Relaxed point defects in SnHf3O8 (P1)

Each is one defect in a periodic cell, named by the atoms that it adds and removes. Nearby atoms may have rearranged, and its site needn't be the most stable one. Unless it was free, the lattice is the bulk crystal's, which may come from another functional.

One O vacancy (Hf24O63Sn8), relaxed in r2SCAN:
95
Lattice="1.5347 -0.0305 -10.6805 -9.4984 -0.1545 -5.516 2.4427 10.1369 -15.9672" pbc="T T T"
Hf -2.457 9.807 -27.915
O -3.988 8.643 -26.956
O -1.635 8.982 -26.113
Hf -2.848 7.623 -25.199
O -6.255 6.406 -24.86
O -4.372 8.878 -24.303
O 0.78 8.96 -24.224
O -3.83 6.345 -23.759
O -1.982 8.516 -23.444
O 3.16 8.57 -23.368
Hf -5.505 7.26 -22.982
Hf -0.395 7.345 -22.941
Hf -3.255 9.826 -22.514
Hf 1.93 9.904 -22.489
O -6.72 5.812 -22.228
O -1.6 5.929 -22.15
O -4.668 8.577 -21.649
O 0.396 8.721 -21.553
O -4.381 6.1 -21.141
O 0.764 6.179 -21.059
O -2.368 9.002 -20.752
O 2.748 9.068 -20.693
Sn -5.984 4.996 -20.443
Sn -0.882 5.115 -20.384
Hf -3.671 7.693 -19.893
Hf 1.544 7.689 -19.784
O -7.03 6.429 -19.506
O -1.902 6.55 -19.439
O -5.177 3.809 -18.981
O -5.14 8.908 -18.938
O 0.025 8.957 -18.885
O -4.604 6.376 -18.416
O 0.539 6.429 -18.328
O -2.795 3.419 -18.106
O -2.735 8.542 -18.113
O 2.407 8.577 -18.027
Hf -6.366 2.153 -17.666
Hf -6.284 7.271 -17.666
Hf -1.166 7.343 -17.609
Hf -4.047 4.77 -17.252
Hf 1.114 4.816 -17.175
Hf 1.189 9.908 -17.136
O -7.625 0.809 -16.895
O -7.515 5.85 -16.876
O -2.362 5.933 -16.801
O -5.583 3.591 -16.314
O -0.429 3.645 -16.239
O -0.392 8.737 -16.209
O -5.268 1.059 -15.82
O -5.155 6.146 -15.819
O 0.017 6.186 -15.733
O -3.223 3.921 -15.449
O 1.961 3.932 -15.409
O 1.996 9.05 -15.359
Sn -6.76 4.995 -15.132
Sn -1.614 5.084 -15.05
Sn -7.126 0.216 -14.85
Hf -4.448 2.542 -14.575
Hf 0.698 2.62 -14.464
Hf 0.769 7.714 -14.459
O -2.733 1.436 -14.118
O -2.646 6.545 -14.105
O -5.988 3.799 -13.644
O -0.824 3.894 -13.57
O -5.445 1.338 -13.049
O -0.316 1.357 -13.026
O -0.236 6.456 -12.988
O -3.578 3.449 -12.792
O 1.568 3.525 -12.726
Hf -7.074 2.253 -12.251
Hf -2.008 2.252 -12.285
Hf -4.797 4.79 -11.909
Hf 0.32 4.845 -11.84
O -8.298 0.772 -11.628
O -3.212 0.857 -11.481
O -6.327 3.6 -10.946
O -1.236 3.667 -10.884
O -5.996 1.086 -10.479
O -0.845 1.137 -10.399
O -3.986 3.941 -10.099
O 1.169 3.908 -10.042
Sn -7.592 -0.072 -9.814
Sn -2.464 -0.012 -9.744
Hf -5.191 2.566 -9.177
Hf -0.213 2.71 -9.166
O -8.627 1.37 -8.862
O -3.465 1.456 -8.768
O -1.607 3.933 -8.241
O -6.207 1.309 -7.741
O -1.041 1.398 -7.681
O 0.802 3.434 -7.433
Hf -2.765 2.25 -6.903
O -3.979 0.87 -6.12
O -1.611 1.15 -5.087
Sn -3.214 0.013 -4.379
